Relaxed structures: Cmcm MgTi2O5(001) on Pm-3m SrTiO3(100)

4 cells of MgTi2O5(001) on 5 of SrTiO3(100), with [100] along [010]; the film is strained by +4.6% and +0.5% in the plane and −1.7% along its normal. The learned potential PET-MAD placed the film on the substrate, for up to three pairs of terminations. DFT then relaxed up to 6 Å on each side of the interface, with the rest of the substrate held and the rest of the film rigid, and the same atoms of each slab alone.

The strained slab of Cmcm MgTi2O5(001) alone (16 Mg, 80 O and 32 Ti atoms), relaxed in r2SCAN+rVV10:
128
Lattice="3.902 0 0 0 19.5099 0 0 0 32" pbc="T T F"
O 2.639 0.94 6.927
O 0.688 5.817 6.927
O 2.638 10.694 6.927
O 0.687 15.572 6.927
Mg 0.687 0.388 7.027
Mg 2.638 5.266 7.027
Mg 0.687 10.143 7.027
Mg 2.638 15.02 7.027
O 2.638 3.637 8.07
O 0.686 8.514 8.07
O 2.638 13.391 8.07
O 0.687 18.269 8.07
Ti 2.638 1.874 8.579
Ti 0.686 6.751 8.579
Ti 2.638 11.629 8.579
Ti 0.687 16.506 8.579
O 0.688 1.438 8.722
O 2.639 6.315 8.722
O 0.688 11.193 8.722
O 2.638 16.07 8.722
O 2.639 0.131 9.882
Ti 2.641 4.517 9.937
O 0.688 5.008 9.882
Ti 0.689 9.395 9.937
O 2.639 9.886 9.882
Ti 2.639 14.272 9.937
O 0.687 14.763 9.882
Ti 0.689 19.149 9.937
O 2.639 2.789 10.384
O 0.689 7.667 10.384
O 2.639 12.544 10.384
O 0.688 17.422 10.384
O 0.688 0.477 11.718
Mg 2.64 1.271 11.704
O 2.639 5.355 11.718
Mg 0.689 6.149 11.704
O 0.688 10.232 11.718
Mg 2.639 11.026 11.704
O 2.638 15.11 11.718
Mg 0.688 15.904 11.704
O 2.64 2.78 13.037
O 0.689 7.658 13.037
O 2.64 12.535 13.037
O 0.689 17.413 13.037
Ti 2.64 4.521 13.524
Ti 0.689 9.399 13.524
Ti 2.64 14.276 13.524
Ti 0.689 19.154 13.524
O 2.638 0.139 13.559
O 0.687 5.017 13.559
O 2.638 9.894 13.559
O 0.687 14.772 13.559
O 0.688 1.4 14.778
Ti 2.638 1.894 14.814
O 2.639 6.277 14.778
Ti 0.687 6.772 14.814
O 0.688 11.155 14.778
Ti 2.638 11.649 14.814
O 2.639 16.032 14.778
Ti 0.687 16.527 14.814
O 2.636 3.637 15.296
O 0.685 8.514 15.296
O 2.636 13.392 15.296
O 0.685 18.269 15.296
Mg 0.687 0.266 16.618
O 2.639 1.047 16.618
Mg 2.638 5.143 16.618
O 0.688 5.924 16.618
Mg 0.687 10.021 16.618
O 2.639 10.802 16.618
Mg 2.638 14.898 16.618
O 0.688 15.679 16.618
O 2.638 3.636 17.94
O 0.686 8.514 17.94
O 2.638 13.391 17.94
O 0.686 18.269 17.94
Ti 2.637 1.894 18.421
Ti 0.686 6.771 18.421
Ti 2.637 11.649 18.421
Ti 0.686 16.526 18.421
O 0.688 1.4 18.458
O 2.639 6.277 18.458
O 0.688 11.155 18.458
O 2.639 16.032 18.458
O 2.639 0.139 19.677
Ti 2.639 4.52 19.713
O 0.688 5.017 19.677
Ti 0.688 9.398 19.713
O 2.639 9.894 19.677
Ti 2.639 14.275 19.713
O 0.688 14.772 19.677
Ti 0.688 19.153 19.713
O 2.64 2.779 20.198
O 0.689 7.657 20.198
O 2.64 12.534 20.198
O 0.689 17.412 20.198
O 0.688 0.482 21.535
Mg 2.638 1.242 21.477
O 2.639 5.36 21.535
Mg 0.687 6.119 21.477
O 0.688 10.237 21.535
Mg 2.638 10.997 21.477
O 2.639 15.114 21.535
Mg 0.687 15.874 21.477
O 2.638 2.811 22.794
O 0.686 7.688 22.794
O 2.638 12.566 22.794
O 0.686 17.443 22.794
O 2.638 0.168 23.387
O 0.687 5.045 23.387
O 2.638 9.923 23.387
O 0.687 14.8 23.387
Ti 2.634 4.667 23.468
Ti 0.683 9.545 23.468
Ti 2.634 14.422 23.468
Ti 0.683 19.299 23.468
Ti 2.634 2.015 24.384
Ti 0.683 6.893 24.384
Ti 2.634 11.77 24.384
Ti 0.683 16.648 24.384
O 0.687 1.496 24.501
O 2.638 6.373 24.501
O 0.687 11.251 24.501
O 2.638 16.128 24.501
O 2.635 3.658 25.081
O 0.684 8.535 25.081
O 2.635 13.413 25.081
O 0.684 18.29 25.081

The interface (16 Mg, 155 O, 25 Sr and 57 Ti atoms), relaxed in r2SCAN+rVV10:
253
Lattice="3.902 0 0 0 19.5099 0 0 0 51.2" pbc="T T F"
O 1.948 1.948 6.798
O 1.948 5.85 6.798
O 1.948 9.752 6.798
O 1.948 13.654 6.798
O 1.948 17.556 6.798
Sr 0.004 0.002 7.007
Sr 0.004 3.904 7.007
Sr 0.004 7.806 7.007
Sr 0.004 11.708 7.007
Sr 0.004 15.61 7.007
O 3.901 1.949 8.744
Ti 1.952 1.952 8.699
O 1.95 3.9 8.743
Ti 1.952 5.854 8.699
O 3.901 5.851 8.744
O 1.95 7.802 8.743
Ti 1.952 9.756 8.699
O 3.901 9.753 8.744
O 1.95 11.704 8.743
Ti 1.952 13.658 8.699
O 3.901 13.655 8.744
O 1.95 15.606 8.743
Ti 1.952 17.56 8.699
O 3.901 17.557 8.744
O 1.95 19.508 8.743
O 1.95 1.949 10.71
O 1.95 5.851 10.71
O 1.95 9.753 10.71
O 1.95 13.655 10.71
O 1.95 17.557 10.71
Sr 0.002 0.001 10.752
Sr 0.002 3.903 10.752
Sr 0.002 7.805 10.752
Sr 0.002 11.707 10.752
Sr 0.002 15.609 10.752
O 1.951 0 12.645
O 0 1.951 12.645
Ti 1.951 1.951 12.645
O 1.951 3.902 12.645
O 0 5.853 12.645
Ti 1.951 5.853 12.645
O 1.951 7.804 12.645
O 0 9.755 12.645
Ti 1.951 9.755 12.645
O 1.951 11.706 12.645
O 0 13.657 12.645
Ti 1.951 13.657 12.645
O 1.951 15.608 12.645
O 0 17.559 12.645
Ti 1.951 17.559 12.645
Sr 0 0 14.596
O 1.951 1.951 14.596
Sr 0 3.902 14.596
O 1.951 5.853 14.596
Sr 0 7.804 14.596
O 1.951 9.755 14.596
Sr 0 11.706 14.596
O 1.951 13.657 14.596
Sr 0 15.608 14.596
O 1.951 17.559 14.596
O 1.951 0 16.547
O 0 1.951 16.547
Ti 1.951 1.951 16.547
O 1.951 3.902 16.547
O 0 5.853 16.547
Ti 1.951 5.853 16.547
O 1.951 7.804 16.547
O 0 9.755 16.547
Ti 1.951 9.755 16.547
O 1.951 11.706 16.547
O 0 13.657 16.547
Ti 1.951 13.657 16.547
O 1.951 15.608 16.547
O 0 17.559 16.547
Ti 1.951 17.559 16.547
Sr 0 0 18.498
O 1.951 1.951 18.498
Sr 0 3.902 18.498
O 1.951 5.853 18.498
Sr 0 7.804 18.498
O 1.951 9.755 18.498
Sr 0 11.706 18.498
O 1.951 13.657 18.498
Sr 0 15.608 18.498
O 1.951 17.559 18.498
O 1.97 0.023 20.444
O 0.013 1.955 20.411
Ti 1.943 1.958 20.424
O 1.944 3.926 20.365
O 1.968 11.677 20.402
O 0.025 13.653 20.404
Ti 1.94 13.655 20.406
O 1.976 15.591 20.421
O 0.026 17.571 20.402
Ti 1.97 17.563 20.443
Ti 1.917 5.827 20.461
O 3.86 5.866 20.474
O 0.011 9.725 20.499
Ti 1.929 9.786 20.498
O 1.934 7.79 20.611
O 1.992 2.136 22.338
O 2.009 13.533 22.322
Sr 0.029 15.709 22.303
O 2.012 17.533 22.334
Sr 0.036 19.486 22.292
Sr 3.844 3.836 22.389
O 1.781 5.613 22.503
Sr 3.852 7.756 22.454
O 1.996 9.927 22.536
Sr 3.882 11.731 22.528
O 2.035 19.417 23.883
O 0.093 13.863 23.979
O 0.095 1.844 24.08
Ti 1.868 13.941 24.119
O 2.1 15.78 24.072
Ti 1.866 1.715 24.224
O 3.668 5.737 24.191
O 1.821 7.731 24.316
Ti 1.911 5.755 24.414
O 0.064 9.763 24.356
Ti 2.065 17.62 24.403
Ti 1.871 9.581 24.452
O 0.153 17.636 24.671
O 2.177 12.242 24.865
O 2.138 3.633 24.982
O 2.219 1.176 26.137
O 0.385 15.361 26.231
O 0.981 5.805 26.319
O 2.107 10.28 26.287
O 2.163 17.614 26.444
Ti 2.435 2.9 26.699
Ti 2.166 12.171 26.724
Ti 0.219 17.096 26.71
O 0.35 12.664 26.914
O 0.421 3.198 26.972
Ti 0.521 7.436 27.02
O 2.559 7.84 26.956
O 0.287 19.002 27.79
Ti 2.306 0.083 27.901
O 2.298 13.989 27.868
Ti 0.341 14.449 27.862
Ti 0.569 4.759 28.046
Ti 2.475 9.592 28.05
O 2.44 4.402 28.101
O 0.508 9.156 28.095
O 0.207 16.339 28.415
O 2.376 1.729 28.483
O 2.438 11.344 28.482
O 0.396 6.565 28.586
Mg 0.357 17.835 29.749
O 2.301 18.7 29.712
Mg 2.425 3.189 29.848
O 0.474 3.97 29.834
Mg 2.355 12.944 29.779
O 0.398 13.758 29.796
Mg 0.446 8.097 29.903
O 2.399 8.8 29.869
O 2.372 1.683 31.132
O 0.421 6.56 31.132
O 2.372 11.438 31.132
O 0.421 16.315 31.132
Ti 0.421 4.818 31.613
Ti 2.372 9.696 31.613
Ti 0.421 14.573 31.613
Ti 2.372 19.451 31.613
O 2.373 4.324 31.65
O 0.422 9.202 31.65
O 2.373 14.079 31.65
O 0.422 18.957 31.65
Ti 2.374 2.567 32.905
O 0.422 3.064 32.869
Ti 0.423 7.445 32.905
O 2.373 7.941 32.869
Ti 2.374 12.322 32.905
O 0.422 12.818 32.869
Ti 0.423 17.2 32.905
O 2.373 17.696 32.869
O 2.374 0.826 33.39
O 0.423 5.703 33.39
O 2.374 10.581 33.39
O 0.423 15.458 33.39
O 2.373 3.414 34.71
Mg 0.423 4.195 34.71
O 0.421 8.292 34.71
Mg 2.374 9.073 34.71
O 2.373 13.169 34.71
Mg 0.423 13.95 34.71
O 0.421 18.047 34.71
Mg 2.374 18.828 34.71
O 2.374 0.827 36.03
O 0.423 5.704 36.03
O 2.374 10.582 36.03
O 0.423 15.459 36.03
Ti 2.374 2.568 36.517
Ti 0.423 7.445 36.517
Ti 2.374 12.323 36.517
Ti 0.423 17.2 36.517
O 0.422 3.064 36.552
O 2.373 7.941 36.552
O 0.422 12.819 36.552
O 2.373 17.696 36.552
O 2.373 4.324 37.771
Ti 0.421 4.819 37.807
O 0.422 9.201 37.771
Ti 2.372 9.696 37.807
O 2.373 14.079 37.771
Ti 0.421 14.573 37.807
O 0.422 18.956 37.771
Ti 2.372 19.451 37.807
O 2.37 1.684 38.288
O 0.419 6.561 38.288
O 2.37 11.439 38.288
O 0.419 16.316 38.288
Mg 2.372 3.19 39.611
O 0.422 3.971 39.611
Mg 0.421 8.067 39.611
O 2.373 8.848 39.611
Mg 2.372 12.945 39.611
O 0.422 13.726 39.611
Mg 0.421 17.822 39.611
O 2.373 18.603 39.611
O 2.376 1.674 40.936
O 0.425 6.552 40.936
O 2.376 11.429 40.936
O 0.425 16.307 40.936
O 2.372 4.34 41.443
Ti 0.426 4.836 41.392
O 0.42 9.218 41.443
Ti 2.377 9.713 41.392
O 2.372 14.095 41.443
Ti 0.426 14.591 41.392
O 0.42 18.973 41.443
Ti 2.377 19.468 41.392
O 0.422 3.02 42.606
O 2.373 7.897 42.606
O 0.422 12.774 42.606
O 2.373 17.652 42.606
Ti 2.376 2.596 42.752
Ti 0.425 7.473 42.752
Ti 2.376 12.351 42.752
Ti 0.425 17.228 42.752
O 2.372 0.828 43.253
O 0.421 5.705 43.253
O 2.372 10.582 43.253
O 0.421 15.46 43.253
Mg 0.422 4.078 44.295
Mg 2.373 8.955 44.295
Mg 0.422 13.833 44.295
Mg 2.373 18.71 44.295
O 2.373 3.534 44.401
O 0.422 8.411 44.401
O 2.373 13.289 44.401
O 0.422 18.166 44.401

The strained slab of Cmcm MgTi2O5(001) alone (16 Mg, 80 O and 32 Ti atoms), relaxed in r2SCAN+rVV10:
128
Lattice="3.902 0 0 0 19.5099 0 0 0 32" pbc="T T F"
O 2.381 0.803 6.932
O 0.43 5.681 6.932
O 2.381 10.558 6.932
O 0.43 15.436 6.932
O 0.43 2.962 7.53
O 2.381 7.84 7.53
O 0.43 12.717 7.53
O 2.381 17.595 7.53
Ti 2.381 2.44 7.637
Ti 0.43 7.318 7.637
Ti 2.381 12.195 7.637
Ti 0.43 17.073 7.637
Ti 0.43 4.675 8.543
Ti 2.38 9.552 8.543
Ti 0.43 14.43 8.543
Ti 2.38 19.307 8.543
O 2.381 4.3 8.633
O 0.43 9.178 8.633
O 2.381 14.055 8.633
O 0.43 18.933 8.633
O 2.381 1.644 9.223
O 0.43 6.521 9.223
O 2.381 11.399 9.223
O 0.43 16.276 9.223
Mg 2.381 3.229 10.529
O 0.43 3.986 10.477
Mg 0.43 8.107 10.529
O 2.381 8.863 10.477
Mg 2.381 12.984 10.529
O 0.43 13.741 10.477
Mg 0.43 17.862 10.529
O 2.381 18.618 10.477
O 2.38 1.687 11.809
O 0.429 6.564 11.809
O 2.38 11.442 11.809
O 0.429 16.319 11.809
O 2.382 4.328 12.327
Ti 0.429 4.822 12.289
O 0.431 9.205 12.327
Ti 2.38 9.699 12.289
O 2.382 14.083 12.327
Ti 0.429 14.577 12.289
O 0.431 18.96 12.327
Ti 2.38 19.454 12.289
O 0.431 3.067 13.546
O 2.382 7.945 13.546
O 0.431 12.822 13.546
O 2.382 17.7 13.546
Ti 2.382 2.571 13.582
Ti 0.431 7.448 13.582
Ti 2.382 12.326 13.582
Ti 0.431 17.203 13.582
O 2.383 0.83 14.067
O 0.432 5.707 14.067
O 2.383 10.584 14.067
O 0.432 15.462 14.067
O 2.381 3.418 15.387
Mg 0.431 4.199 15.387
O 0.43 8.295 15.387
Mg 2.382 9.076 15.387
O 2.381 13.173 15.387
Mg 0.431 13.954 15.387
O 0.43 18.05 15.387
Mg 2.382 18.831 15.387
O 2.383 0.83 16.707
O 0.432 5.708 16.707
O 2.383 10.585 16.707
O 0.432 15.463 16.707
Ti 2.383 2.571 17.193
O 0.43 3.067 17.228
Ti 0.432 7.449 17.193
O 2.381 7.945 17.228
Ti 2.383 12.326 17.193
O 0.43 12.822 17.228
Ti 0.432 17.204 17.193
O 2.381 17.7 17.228
O 2.381 4.327 18.447
O 0.43 9.205 18.447
O 2.381 14.082 18.447
O 0.43 18.96 18.447
Ti 0.43 4.822 18.484
Ti 2.381 9.7 18.484
Ti 0.43 14.577 18.484
Ti 2.381 19.454 18.484
O 2.379 1.687 18.965
O 0.428 6.565 18.965
O 2.379 11.442 18.965
O 0.428 16.32 18.965
Mg 2.381 3.193 20.288
O 0.431 3.975 20.287
Mg 0.43 8.071 20.288
O 2.382 8.852 20.287
Mg 2.381 12.948 20.288
O 0.431 13.729 20.287
Mg 0.43 17.826 20.288
O 2.382 18.607 20.287
O 2.385 1.678 21.613
O 0.434 6.555 21.613
O 2.385 11.433 21.613
O 0.434 16.31 21.613
O 2.38 4.344 22.12
Ti 0.435 4.839 22.069
O 0.429 9.222 22.12
Ti 2.386 9.717 22.069
O 2.38 14.099 22.12
Ti 0.435 14.594 22.069
O 0.429 18.977 22.12
Ti 2.386 19.472 22.069
O 0.431 3.023 23.283
O 2.382 7.901 23.283
O 0.431 12.778 23.283
O 2.382 17.656 23.283
Ti 2.384 2.599 23.429
Ti 0.433 7.477 23.429
Ti 2.384 12.354 23.429
Ti 0.433 17.232 23.429
O 2.381 0.831 23.93
O 0.43 5.708 23.93
O 2.381 10.586 23.93
O 0.43 15.463 23.93
Mg 0.43 4.081 24.972
Mg 2.381 8.959 24.972
Mg 0.43 13.836 24.972
Mg 2.381 18.714 24.972
O 2.382 3.538 25.078
O 0.431 8.415 25.078
O 2.382 13.293 25.078
O 0.431 18.17 25.078

The interface (16 Mg, 155 O, 25 Sr and 57 Ti atoms), relaxed in r2SCAN+rVV10:
253
Lattice="3.902 0 0 0 19.5099 0 0 0 51.2" pbc="T T F"
O 1.989 0.035 6.742
O 0.046 1.98 6.748
O 1.989 3.937 6.742
O 0.046 5.881 6.748
O 1.989 7.839 6.742
O 0.046 9.783 6.748
O 1.989 11.741 6.742
O 0.046 13.685 6.748
O 1.989 15.643 6.742
O 0.046 17.587 6.748
Ti 1.89 1.905 6.836
Ti 1.89 5.806 6.836
Ti 1.89 9.708 6.836
Ti 1.89 13.61 6.836
Ti 1.89 17.512 6.836
Sr 3.867 3.886 8.576
Sr 3.867 7.787 8.576
Sr 3.867 11.69 8.576
Sr 3.867 15.591 8.576
Sr 3.867 19.494 8.576
O 1.97 1.957 8.677
O 1.97 5.859 8.677
O 1.97 9.761 8.677
O 1.97 13.663 8.677
O 1.97 17.565 8.677
O 1.979 0 10.628
Ti 1.908 1.948 10.644
O 0.022 1.952 10.627
O 1.979 3.902 10.628
Ti 1.908 5.85 10.644
O 0.022 5.854 10.627
O 1.979 7.804 10.628
O 0.022 9.756 10.627
Ti 1.908 9.752 10.644
O 1.979 11.707 10.628
O 0.022 13.658 10.627
Ti 1.908 13.654 10.644
O 1.979 15.608 10.628
O 0.022 17.56 10.627
Ti 1.908 17.556 10.644
Sr 0 0 12.566
O 1.951 1.951 12.566
Sr 0 3.902 12.566
O 1.951 5.853 12.566
Sr 0 7.804 12.566
O 1.951 9.755 12.566
Sr 0 11.706 12.566
O 1.951 13.657 12.566
Sr 0 15.608 12.566
O 1.951 17.559 12.566
O 1.951 0 14.517
O 0 1.951 14.517
Ti 1.951 1.951 14.517
O 1.951 3.902 14.517
O 0 5.853 14.517
Ti 1.951 5.853 14.517
O 1.951 7.804 14.517
O 0 9.755 14.517
Ti 1.951 9.755 14.517
O 1.951 11.706 14.517
O 0 13.657 14.517
Ti 1.951 13.657 14.517
O 1.951 15.608 14.517
O 0 17.559 14.517
Ti 1.951 17.559 14.517
Sr 0 0 16.468
O 1.951 1.951 16.468
Sr 0 3.902 16.468
O 1.951 5.853 16.468
Sr 0 7.804 16.468
O 1.951 9.755 16.468
Sr 0 11.706 16.468
O 1.951 13.657 16.468
Sr 0 15.608 16.468
O 1.951 17.559 16.468
O 1.951 0 18.419
O 0 1.951 18.419
Ti 1.951 1.951 18.419
O 1.951 3.902 18.419
O 0 5.853 18.419
Ti 1.951 5.853 18.419
O 1.951 7.804 18.419
O 0 9.755 18.419
Ti 1.951 9.755 18.419
O 1.951 11.706 18.419
O 0 13.657 18.419
Ti 1.951 13.657 18.419
O 1.951 15.608 18.419
O 0 17.559 18.419
Ti 1.951 17.559 18.419
Sr 3.879 7.911 20.345
O 1.92 9.676 20.281
Sr 3.886 11.706 20.303
O 1.982 13.752 20.304
Sr 0.004 15.489 20.35
Sr 0.015 0.125 20.43
O 2.005 1.966 20.398
Sr 0.013 3.83 20.431
O 1.929 17.576 20.432
O 1.909 5.77 20.463
O 1.903 11.703 22.039
O 1.929 7.792 22.248
O 3.853 9.766 22.194
O 0.028 13.675 22.231
Ti 1.924 17.501 22.243
Ti 1.881 5.953 22.307
Ti 1.926 9.817 22.292
Ti 1.944 13.595 22.333
O 0.095 1.954 22.378
O 1.942 15.628 22.394
O 3.883 17.529 22.515
O 2.012 19.437 22.498
Ti 2.053 1.988 22.578
O 1.95 3.958 22.61
O 3.847 5.858 22.565
O 1.846 9.889 24.09
O 2.1 13.354 24.114
Sr 0.184 11.699 24.168
Sr 3.664 8.13 24.326
Sr 3.654 15.409 24.288
Sr 0.228 19.419 24.274
O 2.226 1.924 24.381
Sr 0.014 3.955 24.384
O 1.632 6.586 24.776
O 1.47 17.131 24.994
O 1.469 4.555 26.267
O 3.39 9.749 26.337
O 1.163 14.705 26.258
O 3.11 19.425 26.379
Ti 1.547 6.399 26.589
O 3.427 6.968 26.744
Ti 1.384 16.5 26.718
O 1.198 11.848 26.809
O 1.057 2.007 26.946
O 3.296 16.789 26.976
Ti 2.881 1.585 27.079
Ti 3.006 11.369 27.16
O 1.435 8.196 27.869
Ti 3.287 8.628 27.905
O 3.186 13.197 27.995
Ti 1.244 13.798 27.957
O 3.139 3.384 28.058
Ti 1.171 3.879 28.061
O 1.292 18.085 28.056
Ti 3.282 18.439 28.051
O 1.282 5.606 28.482
O 1.374 15.435 28.573
O 3.022 0.748 28.662
O 3.039 10.479 28.669
Mg 1.34 7.136 29.812
O 3.311 7.961 29.797
Mg 3.202 2.316 29.934
O 1.25 3.069 29.897
Mg 3.217 12.124 29.935
O 1.259 12.877 29.872
Mg 1.304 16.916 29.894
O 3.251 17.707 29.882
O 3.245 0.783 31.197
O 1.294 5.66 31.197
O 3.245 10.538 31.197
O 1.294 15.415 31.197
O 3.247 3.424 31.715
Ti 1.294 3.918 31.678
O 1.296 8.301 31.715
Ti 3.245 8.795 31.678
O 3.247 13.179 31.715
Ti 1.294 13.673 31.678
O 1.296 18.056 31.715
Ti 3.245 18.55 31.678
O 1.295 2.163 32.934
O 3.246 7.041 32.934
O 1.295 11.918 32.934
O 3.246 16.796 32.934
Ti 3.247 1.667 32.97
Ti 1.296 6.544 32.97
Ti 3.247 11.422 32.97
Ti 1.296 16.299 32.97
O 1.297 4.803 33.456
O 3.248 9.681 33.456
O 1.297 14.558 33.456
O 3.248 19.436 33.456
O 3.246 2.514 34.775
Mg 1.296 3.295 34.775
O 1.295 7.391 34.775
Mg 3.247 8.172 34.775
O 3.246 12.269 34.775
Mg 1.296 13.05 34.775
O 1.295 17.146 34.775
Mg 3.247 17.927 34.775
O 1.297 4.804 36.095
O 3.248 9.681 36.095
O 1.297 14.559 36.095
O 3.248 19.436 36.095
Ti 3.248 1.667 36.582
O 1.295 2.163 36.617
Ti 1.297 6.545 36.582
O 3.246 7.041 36.617
Ti 3.248 11.422 36.582
O 1.295 11.918 36.617
Ti 1.297 16.3 36.582
O 3.246 16.796 36.617
O 3.246 3.424 37.836
O 1.295 8.301 37.836
O 3.246 13.179 37.836
O 1.295 18.056 37.836
Ti 1.295 3.918 37.872
Ti 3.246 8.796 37.872
Ti 1.295 13.673 37.872
Ti 3.246 18.551 37.872
O 3.244 0.783 38.354
O 1.293 5.661 38.354
O 3.244 10.538 38.354
O 1.293 15.416 38.354
Mg 3.246 2.289 39.676
O 1.296 3.071 39.676
Mg 1.295 7.167 39.676
O 3.247 7.948 39.676
Mg 3.246 12.044 39.676
O 1.296 12.826 39.676
Mg 1.295 16.922 39.676
O 3.247 17.703 39.676
O 3.249 0.774 41.001
O 1.298 5.651 41.001
O 3.249 10.529 41.001
O 1.298 15.406 41.001
O 3.245 3.44 41.508
Ti 1.3 3.935 41.457
O 1.294 8.318 41.508
Ti 3.251 8.813 41.457
O 3.245 13.195 41.508
Ti 1.3 13.69 41.457
O 1.294 18.073 41.508
Ti 3.251 18.568 41.457
O 1.296 2.119 42.672
O 3.247 6.997 42.672
O 1.296 11.874 42.672
O 3.247 16.752 42.672
Ti 3.249 1.695 42.817
Ti 1.298 6.573 42.817
Ti 3.249 11.45 42.817
Ti 1.298 16.328 42.817
O 1.295 4.805 43.318
O 3.246 9.682 43.318
O 1.295 14.56 43.318
O 3.246 19.437 43.318
Mg 1.295 3.177 44.36
Mg 3.246 8.055 44.36
Mg 1.295 12.932 44.36
Mg 3.246 17.81 44.36
O 3.247 2.634 44.466
O 1.296 7.511 44.466
O 3.247 12.389 44.466
O 1.296 17.266 44.466
